Relaxed structures: amorphous SiO2/HfO2 with an oxide layer of 75% Ti and 25% Ba

Each slab has the added oxide between SiO2 below and HfO2 above. Learned potentials melted, quenched and relaxed it. DFT then relaxed only its middle, for up to 12 steps.

A slab (Ba2Hf24O110Si24Ti6), relaxed in r2SCAN:
166
Lattice="10.5 0 0 0 10.5 0 0 0 29" pbc="T T F"
O 4.412 6.795 5.211
O 7.144 5.593 5.312
O 6.762 8.245 5.35
O 9.366 8.758 5.359
O 7.743 0.365 5.545
O 1.712 7.989 5.541
O 1.966 5.513 5.747
Si 6.051 6.814 5.726
O 9.973 4.476 5.793
Si 2.872 6.86 5.931
Si 7.913 9.271 5.939
O 7.751 3.126 6.09
Si 8.308 4.665 6.116
O 5.55 1.588 6.22
Si 0.274 8.526 6.179
Si 7.18 1.645 6.42
Si 0.908 4.649 6.653
O 0.64 10.018 6.67
O 3.124 0.401 6.771
O 1.903 3.441 7.176
Si 4.538 0.977 7.338
O 5.881 6.712 7.338
O 10.245 7.582 7.379
O 8.402 5.485 7.513
O 3.268 7.054 7.509
Si 1.796 0.036 7.641
O 7.734 9.245 7.588
O 4.245 4.676 7.713
O 7.498 1.3 7.998
O 0.429 5.288 8.085
Si 4.544 6.226 8.096
Si 3.195 3.532 8.188
Si 9.655 6.299 8.164
O 5.365 10.351 8.189
O 4.045 2.17 8.296
O 1.057 1.199 8.536
Si 6.973 10.341 8.547
O 2.264 9.379 8.687
O 9.329 6.798 9.608
O 2.745 3.849 9.69
O 4.836 6.484 9.684
O 9.33 0.728 9.923
Si 0.375 1.149 10.001
O 7.074 10.189 10.108
Si 2.08 9.124 10.289
O 0.678 2.55 10.757
O 1.377 7.763 10.809
O 1.196 10.448 10.884
Si 1.817 3.707 10.984
O 7.227 6.758 10.998
Si 8.723 7.298 11.01
O 3.507 9.333 10.968
Si 8.405 10.414 11.097
Si 5.626 6.449 11.16
O 8.918 8.877 11.214
O 1.153 5.122 11.264
O 5.415 5.097 11.945
Si 0.86 6.587 11.879
Ba 5.753 2.586 12.115
O 9.751 6.662 12.097
O 5.199 7.76 12.084
O 2.788 3.184 12.182
O 9.669 0.63 12.267
Si 4.322 9.083 12.346
O 7.484 0.46 12.373
O 4.887 10.479 12.92
Ti 0.825 0.253 13.024
O 1.614 6.714 13.285
Si 8.637 0.849 13.593
O 2.389 1.012 13.612
O 3.353 8.759 13.638
Si 2.71 2.642 13.729
O 0.614 9.276 13.836
O 7.948 2.326 13.917
O 4.226 2.51 14.27
O 10.275 1.209 14.428
O 1.597 3.367 14.574
Ti 1.941 7.875 14.674
O 8.454 10.172 14.752
Hf 4.05 10.44 14.868
Ba 5.586 6.402 15.251
O 6.287 3.767 15.38
O 5.611 9.264 15.421
Si 7.379 2.585 15.455
O 9.848 5.009 15.456
O 6.488 1.221 15.791
O 2.373 9.603 15.845
Hf 0.041 3.029 15.855
O 2.981 7.071 15.874
O 0.384 7.905 15.879
Hf 10.463 10.041 16.002
O 8.063 7.45 16.182
Ti 7.114 10.013 16.183
Ti 4.701 2.941 16.255
O 8.653 2.624 16.384
Ti 9.676 6.446 16.423
O 3.785 1.216 16.465
O 3.582 4.285 16.581
O 0.788 1.264 16.825
O 8.924 9.76 17.258
O 0.483 3.711 17.631
Hf 2.313 7.94 17.661
O 5.58 2.789 17.78
O 0.935 6.275 17.754
O 6.112 6.378 17.805
O 0.938 9.548 17.913
O 6.473 9.53 17.911
Hf 2.551 0.566 18.002
O 8.924 6.071 18.142
Hf 2.365 4.653 18.19
Hf 7.537 7.712 18.201
O 3.666 9.26 18.337
O 2.482 2.577 18.617
O 3.371 6.493 18.557
O 9.393 1.229 19.274
Hf 0.374 2.521 19.338
Hf 10.099 9.895 19.426
O 4.029 0.813 19.47
Hf 5.142 5.991 19.494
Hf 10.379 6.441 19.52
Ti 5.348 9.929 19.494
Hf 4.838 2.7 19.576
O 9.042 8.13 19.587
O 3.779 4.403 19.663
O 1.284 0.736 19.869
O 0.944 4.555 19.921
O 1.178 7.917 19.874
O 6.164 7.93 19.909
O 6.375 0.839 19.961
O 6.282 4.384 19.989
O 5.213 2.682 21.587
O 10.467 2.68 21.562
O 5.213 6.181 21.585
O 10.466 6.179 21.562
O 5.212 9.68 21.586
O 10.466 9.68 21.562
O 2.495 2.674 21.772
O 7.74 2.683 21.77
O 2.494 6.176 21.769
O 7.739 6.18 21.771
O 2.495 9.676 21.772
O 7.738 9.681 21.773
Hf 1.381 4.425 22.047
Hf 1.38 7.926 22.048
Hf 1.381 0.925 22.05
Hf 6.625 0.932 22.067
Hf 6.625 4.431 22.068
Hf 6.625 7.93 22.068
Hf 9.217 6.179 23.15
Hf 3.961 2.674 23.169
Hf 9.217 2.68 23.15
Hf 3.959 6.175 23.167
Hf 3.961 9.675 23.169
Hf 9.216 9.679 23.15
O 0.008 0.93 23.518
O 5.256 0.929 23.542
O 0.011 4.427 23.518
O 5.256 4.428 23.544
O 0.01 7.93 23.517
O 5.256 7.926 23.543
O 2.812 0.924 23.59
O 8.069 0.933 23.585
O 2.813 4.425 23.585
O 8.071 4.432 23.586
O 2.812 7.924 23.586
O 8.071 7.929 23.584

A slab (Ba2Hf24O110Si24Ti6), relaxed in r2SCAN:
166
Lattice="10.5 0 0 0 10.5 0 0 0 29" pbc="T T F"
O 4.008 6.889 5.349
O 0.987 2.714 5.487
O 1.86 5.415 5.476
O 1.375 8.033 5.533
O 0.278 0.039 5.68
O 5.607 4.732 5.72
O 6.736 7.254 5.734
Si 2.464 6.873 5.946
O 9.162 8.438 5.887
Si 5.41 6.345 6.044
O 5.872 1.86 6.071
Si 0.933 4.253 6.109
O 9.908 4.815 6.215
Si 0.179 8.973 6.186
Si 1.073 1.298 6.339
O 6.916 9.828 6.333
Si 6.163 3.413 6.537
Si 7.649 8.38 6.525
O 2.594 0.757 6.56
O 7.766 3.491 6.556
Si 6.219 0.589 7.067
Si 8.824 4.387 7.355
O 1.383 4.031 7.638
O 5.21 6.527 7.642
O 2.664 7.051 7.566
O 4.829 0.07 7.763
O 0.377 8.959 7.785
O 0.527 1.597 7.869
Si 3.307 0.58 8.015
O 5.564 3.476 8.038
O 8.032 5.595 8.035
O 7.77 8.082 8.135
O 7.292 1.156 8.18
Si 3.836 6.4 8.493
O 3.392 2.081 8.638
Si 0.557 3.048 8.617
O 9.531 3.603 8.595
O 3.46 4.846 8.616
Si 4.21 3.451 8.901
O 2.446 10.055 8.977
Si 8.035 6.834 9.113
Si 1.145 9.098 9.176
Si 7.032 0.362 9.624
O 4.223 7.402 9.73
O 6.08 9.511 9.689
O 1.416 7.617 9.796
O 8.516 10.326 9.856
O 9.396 6.955 9.992
O 1.107 2.912 10.137
O 6.787 6.942 10.162
Si 5.617 8.083 10.29
O 4.722 3.36 10.434
O 0.383 9.781 10.462
O 6.509 1.425 10.683
Si 0.336 6.859 10.787
O 0.612 5.278 10.886
Si 9.422 10.076 11.131
Si 5.157 2.07 11.367
O 4.016 1.005 11.547
Si 1.116 3.869 11.46
O 5.278 8.44 11.856
O 9.557 0.948 11.954
O 2.608 4.038 12.091
O 8.729 8.942 12.054
O 0.591 7.503 12.233
Ba 2.675 9.654 12.216
O 3.963 6.403 12.475
O 0.054 3.29 12.589
O 5.725 2.67 12.789
Si 10.257 1.764 13.139
Si 5.091 7.403 13.125
Si 3.162 5.152 13.161
O 1.168 1.086 13.537
O 6.607 6.987 13.502
Ti 8.114 8.103 13.556
O 1.799 5.593 13.884
O 9.254 6.856 13.951
O 4.28 4.697 14.229
Ti 0.733 7.028 14.165
O 9.214 1.758 14.422
Ti 5.085 3.084 14.418
O 4.476 8.145 14.415
O 1.834 8.367 14.578
O 8.271 9.471 14.808
O 3.644 2.195 14.896
Ba 9.023 4.473 15.203
Hf 1.918 1.414 15.402
Ti 8.991 0.363 15.698
O 3.246 10.294 15.671
O 6.331 3.161 15.768
Ti 3.269 8.614 15.785
O 0.811 2.975 15.893
O 0.322 6.479 15.875
O 0.272 10.399 15.906
O 7.661 0.54 17.041
O 2.001 8.304 17.387
O 4.546 8.534 17.398
O 2.067 1.32 17.536
O 7.232 5.066 17.606
O 5.024 1.343 17.733
O 10 1.352 17.745
Hf 5.909 3.297 17.724
O 9.907 4.722 17.659
O 1.937 4.861 17.679
O 4.771 5 17.725
O 7.028 8.095 17.747
Hf 0.713 6.545 17.814
O 9.948 8.38 17.768
Hf 0.803 3.116 17.913
Hf 0.713 10.037 17.939
Hf 6.02 10.002 17.908
Ti 6.169 6.494 18.256
O 7.481 2.922 18.936
Hf 3.459 1.351 19.122
Hf 3.35 8.354 19.111
Hf 8.626 1.245 19.151
Hf 8.624 4.755 19.166
Hf 3.319 4.87 19.155
Hf 8.566 8.28 19.191
O 2.246 10.068 19.32
O 2.275 3.04 19.373
O 2.235 6.672 19.352
O 7.418 10.065 19.387
O 9.937 6.519 19.546
O 4.755 3.127 19.568
O 9.947 3.078 19.639
O 7.413 6.493 19.611
O 4.794 6.7 19.583
O 4.777 10.026 19.58
O 9.976 10.078 19.623
O 3.597 1.323 21.276
O 8.848 1.326 21.264
O 3.597 4.822 21.276
O 8.851 4.828 21.261
O 3.593 8.329 21.276
O 8.847 8.336 21.262
O 0.879 1.327 21.467
O 6.125 1.324 21.47
O 0.879 4.824 21.463
O 6.125 4.827 21.462
O 0.876 8.328 21.469
O 6.123 8.327 21.463
Hf 10.264 3.075 21.747
Hf 10.266 6.576 21.745
Hf 10.263 10.079 21.749
Hf 5.012 3.075 21.756
Hf 5.011 6.576 21.756
Hf 5.009 10.075 21.759
Hf 7.601 4.827 22.846
Hf 7.6 8.327 22.848
Hf 2.349 1.323 22.862
Hf 7.603 1.325 22.852
Hf 2.348 4.821 22.86
Hf 2.347 8.325 22.862
O 3.645 3.071 23.232
O 8.896 3.077 23.217
O 3.646 6.574 23.232
O 8.898 6.579 23.214
O 3.645 10.075 23.237
O 8.896 10.079 23.225
O 1.201 3.076 23.283
O 6.456 3.079 23.277
O 1.203 6.573 23.277
O 6.457 6.578 23.276
O 1.201 10.077 23.283
O 6.455 10.074 23.281

A slab (Ba2Hf24O110Si24Ti6), relaxed in r2SCAN:
166
Lattice="10.5 0 0 0 10.5 0 0 0 29" pbc="T T F"
O 7.545 0.778 5.148
O 10.329 0.141 5.264
O 1.851 8.677 5.375
O 4.796 1.503 5.492
O 2.276 0.732 5.641
O 2.401 5.958 5.593
O 6.737 3.185 5.66
Si 8.825 0.057 5.876
Si 6.364 1.635 5.905
O 4.416 7.71 5.877
O 8.548 8.969 5.871
Si 2.773 7.508 6.029
Si 1.202 10.078 5.969
O 6.147 5.694 6.071
O 2.776 3.269 6.152
Si 3.366 1.736 6.258
O 0.393 4.509 6.607
Si 2.027 4.667 6.561
Si 6.69 4.343 6.772
O 9.346 6.672 6.812
Si 5.548 6.995 6.833
Si 8.456 7.984 7.137
O 8.212 4.478 7.315
O 6.854 7.806 7.345
O 8.913 0.657 7.408
Si 9.656 5.201 7.423
O 6.475 1.238 7.487
O 2.497 7.604 7.628
O 0.888 9.844 7.559
O 3.584 1.217 7.774
O 5.593 3.934 7.914
O 2.55 5.073 8.049
O 4.798 6.534 8.193
O 9.142 8.653 8.441
Si 7.773 1.135 8.47
Si 3.217 6.475 8.539
Si 0.05 9.358 8.862
O 10.115 5.268 8.97
O 7.757 2.657 9.066
Si 6.227 3.258 9.252
Si 3.849 1.226 9.351
O 7.308 0.264 9.736
O 5.206 2.062 9.652
O 1.123 8.537 9.765
O 3.987 10.191 9.856
O 2.893 6.709 10.086
O 10.068 10.376 10.097
O 2.705 1.955 10.232
O 6.245 4.342 10.445
Si 0.234 4.958 10.435
O 1.704 4.258 10.531
Si 1.649 7.446 10.832
O 0.343 6.481 10.967
Si 6.951 0.686 11.29
Si 2.681 3.17 11.314
Si 4.286 9.78 11.407
O 9.746 4.266 11.506
O 4.681 8.209 11.557
Si 9.752 0.08 11.704
O 6.792 2.228 11.761
O 4.21 3.497 11.771
Si 5.844 3.572 11.837
O 5.624 0.039 11.854
O 10.175 1.581 12.026
O 8.166 10.443 12.034
O 1.969 7.713 12.373
O 3.103 10.304 12.368
O 1.896 2.937 12.705
Ti 0.087 3.146 12.771
O 10.272 9.55 12.881
Ba 9.197 7.017 13.001
O 6.37 4.318 13.136
Si 4.988 7.683 13.077
O 4.092 6.363 13.436
O 6.497 7.152 13.363
O 0.721 5.495 13.799
Ti 2.302 6.596 13.95
O 4.693 8.921 14.071
Ti 3.034 9.984 14.191
O 10.055 3.107 14.475
Ti 6.393 5.546 14.456
Si 10.371 9.972 14.546
O 1.337 0.135 14.633
O 9.208 0.527 14.933
O 8.107 5.718 15.011
O 2.396 8.18 14.996
O 3.846 0.689 15.216
O 2.567 5.476 15.402
O 10.311 8.603 15.435
Hf 0.689 4.425 15.663
Ba 6.437 10.214 15.738
O 5.361 4.922 15.786
O 7.276 2.554 15.998
Ti 9.021 2.099 16.1
O 2.158 3.096 16.175
O 7.482 8.172 16.576
O 0.274 6.306 16.692
Ti 1.548 8.286 16.7
Hf 8.625 6.729 16.807
O 9.857 3.518 16.898
Hf 3.106 1.383 16.988
Hf 3.45 4.697 16.992
O 4.422 2.903 17.315
O 2.04 10.033 17.312
Hf 6.324 3.674 17.396
O 2.573 7.03 17.498
O 8.822 0.988 17.592
O 7.626 5.168 17.637
O 4.736 0.383 17.825
O 1.798 4.544 18.329
O 4.961 5.143 18.255
O 9.299 6.581 18.74
O 0.796 8.416 18.703
O 1.858 1.741 18.787
Hf 0.882 6.42 18.781
O 7.306 3.031 19.048
O 5.183 8.185 19.028
Hf 1.433 10.213 19.372
Hf 8.511 1.359 19.469
Hf 8.493 4.797 19.521
Hf 5.089 10.027 19.542
O 9.777 2.975 19.676
Hf 4.965 6.402 19.732
Hf 1.168 3.367 19.838
O 6.839 0.364 20.096
O 10.225 0.381 20.126
O 0.038 5.218 20.212
O 6.822 5.68 20.223
O 3.11 5.963 20.208
O 3.243 10.466 20.185
O 1.514 4.19 21.813
O 5.015 4.19 21.81
O 8.518 4.192 21.808
O 1.507 9.441 21.805
O 5.016 9.44 21.805
O 8.526 9.442 21.805
O 1.514 1.468 22
O 5.015 1.465 22.001
O 8.517 1.468 21.997
O 1.513 6.716 22.002
O 5.014 6.715 22.002
O 8.515 6.718 21.997
Hf 10.265 0.349 22.291
Hf 3.262 0.354 22.289
Hf 6.768 0.353 22.287
Hf 3.262 5.601 22.295
Hf 6.765 5.601 22.292
Hf 10.263 5.599 22.293
Hf 1.514 2.934 23.395
Hf 5.016 2.937 23.392
Hf 8.517 2.935 23.391
Hf 1.512 8.188 23.39
Hf 5.015 8.187 23.389
Hf 8.517 8.187 23.388
O 3.264 1.788 23.816
O 6.766 1.788 23.815
O 10.265 1.784 23.818
O 3.265 4.23 23.768
O 6.767 4.229 23.763
O 10.261 4.227 23.767
O 3.263 7.041 23.817
O 6.765 7.039 23.816
O 10.262 7.036 23.818
O 3.261 9.48 23.757
O 6.767 9.48 23.757
O 10.265 9.479 23.768

A slab (Ba2Hf24O110Si24Ti6), relaxed in r2SCAN:
166
Lattice="10.5 0 0 0 10.5 0 0 0 29" pbc="T T F"
O 3.939 5.173 5.321
O 6.318 6.711 5.298
O 8.316 8.392 5.476
O 9.181 1.003 5.618
O 1.421 1.264 5.551
O 1.202 4.577 5.616
O 3.978 0.631 5.752
O 8.992 4.563 5.814
O 10.44 6.802 5.824
O 5.67 9.144 5.784
O 0.269 9.429 5.752
O 6.534 1.057 5.976
Si 5.37 5.598 5.989
Si 0.126 0.5 6.135
O 6.305 4.277 6.146
Si 6.825 8.054 6.059
Si 2.709 4.539 6.208
Si 9.786 8.22 6.182
Si 10.389 5.257 6.297
Si 5.329 0.082 6.427
Si 2.78 1.459 6.421
O 3.137 3.019 6.505
Si 7.97 1.132 6.699
Si 7.769 4.099 6.804
O 8.038 2.604 7.334
O 4.993 6.322 7.39
O 2.613 5.385 7.592
O 0.086 0.824 7.747
O 7.034 8.044 7.688
O 9.595 8.329 7.798
O 8.042 10.459 7.811
O 2.591 0.856 7.922
O 10.423 5.112 7.931
O 5.168 0.045 8.05
O 7.86 4.992 8.154
Si 3.793 6.082 8.433
Si 8.206 8.943 8.376
Si 1.27 0.757 8.848
Si 9.235 4.966 9.023
O 3.496 7.455 9.243
O 4.002 4.78 9.496
Si 5.236 0.549 9.632
O 1.018 2.109 9.693
O 1.271 9.99 9.824
O 4.643 2.094 9.943
O 9.394 6.303 9.911
O 9.409 3.728 9.998
O 8.187 8.682 9.954
O 6.73 0.562 10.241
O 4.497 9.742 10.356
O 6.877 6.43 10.51
Si 10.245 2.518 10.626
Si 4.264 3.589 10.622
Si 8.289 7.214 10.649
Si 3.888 8.258 10.625
O 9.23 1.28 10.755
Si 1.53 9.877 11.426
Si 7.749 1.005 11.455
O 5.34 4.444 11.528
O 4.64 7.141 11.542
O 2.544 8.588 11.525
O 3.056 3.237 11.701
Si 5.828 5.988 11.671
O 2.101 0.765 11.996
O 0.476 2.957 12.006
O 8.815 7.354 12.147
O 0.207 9.352 12.19
O 7.209 2.145 12.38
O 8.124 10.198 12.416
Si 1.922 2.331 12.5
Ba 1.072 6.655 12.916
O 6.582 6.174 13.077
Si 9.503 9.877 13.193
Ti 8.136 6.827 13.827
O 10.088 0.68 13.963
O 1.859 2.33 14.107
O 9.305 5.514 14.133
O 9.125 8.681 14.274
Ba 7.236 1.736 14.815
O 1.213 8.419 14.868
O 1.363 5.263 15.046
O 6.057 9.871 15.349
O 6.224 4.112 15.401
Hf 0.657 1.465 15.524
O 7.233 7.021 15.452
Ti 10.346 5.115 15.712
Ti 10.374 8.683 15.836
O 9.93 3.236 16.012
O 2.127 0.288 16.169
O 9.706 0.007 16.339
Ti 6.341 5.504 16.31
O 4.928 6.939 16.338
O 9.82 6.953 16.25
Ti 6.205 8.472 16.287
Hf 3.479 0.106 17.601
O 7.905 5.235 17.603
O 7.622 8.416 17.632
O 8.047 1.686 17.785
O 2.624 2.067 17.817
O 2.613 8.6 17.755
O 5.104 9.031 17.838
O 0.047 1.707 17.933
O 5.105 1.69 17.879
O 5.357 5.01 17.922
O 2.828 5.228 17.921
O 10.46 5.151 17.873
O 10.286 8.774 18.004
Hf 9.238 3.383 18.123
Hf 3.861 7.03 18.111
Ti 9.329 0.181 18.188
Hf 9.132 6.975 18.212
Hf 3.93 3.489 18.364
Hf 6.543 1.604 19.324
O 2.479 0.022 19.363
Hf 1.373 5.257 19.416
Hf 1.33 8.734 19.379
Hf 6.49 8.785 19.399
O 7.827 10.369 19.383
Hf 1.39 1.793 19.459
O 7.743 3.464 19.535
Hf 6.663 5.171 19.468
O 7.71 6.916 19.678
O 2.424 7.004 19.686
O 5.163 7.016 19.729
O 10.47 0.044 19.83
O 2.518 3.541 19.832
O 10.452 3.457 19.823
O 10.435 6.942 19.825
O 5.238 3.432 19.912
O 5.351 10.479 19.945
O 1.121 1.719 21.53
O 6.371 1.72 21.532
O 1.121 5.229 21.527
O 6.372 5.225 21.531
O 1.123 8.726 21.529
O 6.372 8.726 21.531
O 3.844 1.729 21.725
O 9.093 1.73 21.725
O 3.844 5.229 21.726
O 9.093 5.229 21.724
O 3.844 8.728 21.724
O 9.095 8.727 21.725
Hf 4.958 3.479 22.018
Hf 10.207 3.481 22.014
Hf 4.959 6.98 22.015
Hf 10.21 6.979 22.012
Hf 4.96 10.479 22.014
Hf 10.21 10.479 22.012
Hf 2.373 1.726 23.114
Hf 7.624 1.726 23.116
Hf 2.373 5.228 23.113
Hf 7.624 5.228 23.116
Hf 2.373 8.727 23.114
Hf 7.625 8.727 23.115
O 1.081 3.48 23.483
O 3.521 3.478 23.541
O 6.331 3.478 23.489
O 8.772 3.48 23.541
O 1.08 6.98 23.486
O 3.521 6.978 23.539
O 6.331 6.982 23.487
O 8.773 6.976 23.54
O 1.08 10.479 23.486
O 3.521 10.478 23.538
O 6.331 10.479 23.487
O 8.772 10.478 23.538

A slab (Ba2Hf24O110Si24Ti6), relaxed in r2SCAN:
166
Lattice="10.5 0 0 0 10.5 0 0 0 29" pbc="T T F"
O 1.486 5.811 5.042
O 1.448 0.438 5.335
O 2.027 2.975 5.297
O 0.643 8.482 5.398
O 9.312 0.175 5.716
O 3.98 1.221 5.713
O 10.128 4.132 5.794
Si 1.259 4.335 5.755
O 6.756 0.891 5.878
Si 2.407 1.551 6.031
Si 1.515 7.2 5.951
O 5.111 9.277 5.959
Si 0.287 9.986 5.957
O 3.102 7.544 6.164
Si 5.26 0.381 6.284
Si 8.188 0.898 6.69
Si 4.492 8.036 6.842
O 8.543 2.497 7.017
Si 9.067 4.085 7.05
O 7.865 5.227 6.971
O 5.612 6.841 7.038
O 1.867 4.511 7.258
O 0.76 6.857 7.357
O 0.387 9.993 7.58
O 2.063 1.444 7.661
Si 6.961 6.324 7.837
O 5.217 0.581 7.884
O 8.077 10.421 8.036
Si 0.943 5.465 8.178
O 10.018 4.666 8.301
O 7.754 7.709 8.269
O 4.125 8.691 8.299
Si 0.948 0.635 8.582
Si 7.747 9.157 9.011
Si 4.861 9.972 8.992
O 6.521 5.582 9.191
O 1.662 5.694 9.56
O 6.263 9.404 9.61
O 0.166 0.888 9.875
O 3.845 0.144 10.048
O 8.953 9.232 10.103
O 7.661 3.615 10.508
Si 6.871 5.017 10.678
Si 9.475 0.067 10.873
O 8.214 1.049 10.869
Si 1.854 5.326 11.127
O 3.018 4.259 11.316
O 5.487 4.674 11.422
O 7.668 6.197 11.476
Si 7.997 2.481 11.635
Si 3.911 0.511 11.72
O 0.472 4.741 11.668
O 4.381 2.102 11.768
O 2.16 6.779 11.817
Si 4.339 3.688 12.098
O 10.341 10.249 12.137
O 2.325 0.509 12.153
O 9.465 2.77 12.194
O 10.072 7.291 12.371
O 4.766 9.886 12.398
O 6.938 2.438 12.826
Si 8.631 6.618 12.793
Si 10.178 4.033 12.904
Si 1.081 7.29 12.965
Ba 4.994 7.405 13.038
Si 1.181 10.34 13.086
O 9.042 5.13 13.394
O 1.553 8.77 13.402
O 4.343 4.155 13.63
O 7.794 7.672 13.649
O 0.603 3.387 13.998
O 8.305 0.217 14.052
O 1.305 6.216 14.121
O 0.897 0.583 14.462
Ti 7.367 1.638 14.489
Ti 7.289 9.277 14.947
O 6.119 0.494 15.193
O 3.204 1.737 15.175
Ti 1.495 2.251 15.238
O 5.736 8.323 15.193
Ti 4.218 4.288 15.507
O 8.148 2.875 15.602
Si 1.336 5.556 15.628
O 2.308 4.204 15.667
O 4.588 6.031 15.824
O 10.316 5.164 15.965
O 5.23 3.034 16.251
Ti 8.698 4.484 16.39
Hf 4.577 0.999 16.468
O 7.922 9.381 16.529
O 3.958 9.546 16.472
O 7.575 5.805 16.564
O 2.007 6.618 16.581
Ti 4.625 7.801 16.683
O 1.046 2.01 16.939
Ba 1.415 9.594 17.13
O 5.954 7.879 17.959
O 5.941 0.913 18.09
O 3.335 1.222 18.169
O 8.688 4.107 18.218
O 0.57 7.644 18.344
O 3.459 7.667 18.281
O 8.473 0.916 18.432
O 3.376 4.405 18.377
O 0.845 4.517 18.432
O 6.176 4.348 18.546
Hf 2.03 2.852 18.611
Hf 7.206 6.16 18.605
O 8.383 7.887 18.642
Hf 7.343 9.652 18.559
Hf 1.921 6.227 18.711
Hf 7.134 2.573 18.79
O 0.379 9.834 19.638
Hf 4.452 0.81 19.885
O 0.463 2.496 19.866
Hf 4.65 4.429 19.929
Hf 9.916 4.43 19.933
Hf 4.537 7.974 19.944
Hf 9.94 7.971 19.91
O 5.762 9.637 19.876
Hf 9.754 0.869 19.998
O 5.716 6.281 20.02
O 5.677 2.504 20.152
O 8.421 5.907 20.262
O 0.481 6.153 20.31
O 3.159 2.638 20.363
O 8.397 2.7 20.39
O 3.209 6.152 20.393
O 3.29 9.655 20.403
O 8.412 9.697 20.396
O 4.339 0.882 22.046
O 9.586 0.892 22.034
O 4.343 4.385 22.043
O 9.587 4.389 22.037
O 4.343 7.877 22.049
O 9.59 7.886 22.038
O 1.812 0.877 22.23
O 7.058 0.892 22.237
O 1.812 4.377 22.231
O 7.06 4.394 22.242
O 1.816 7.876 22.236
O 7.061 7.889 22.241
Hf 2.928 2.629 22.523
Hf 8.174 2.642 22.522
Hf 2.93 6.125 22.526
Hf 8.176 6.141 22.526
Hf 2.929 9.628 22.528
Hf 8.173 9.641 22.521
Hf 0.339 0.88 23.618
Hf 5.59 0.887 23.631
Hf 0.34 4.378 23.621
Hf 5.589 4.387 23.633
Hf 0.341 7.878 23.622
Hf 5.591 7.885 23.635
O 1.488 2.626 24.044
O 4.296 2.637 24
O 9.546 2.637 23.994
O 1.485 6.125 24.045
O 4.293 6.129 24.008
O 9.544 6.136 24
O 1.484 9.627 24.045
O 4.293 9.634 24.007
O 9.543 9.641 23.992
O 6.739 2.639 24.053
O 6.738 6.141 24.059
O 6.735 9.639 24.05
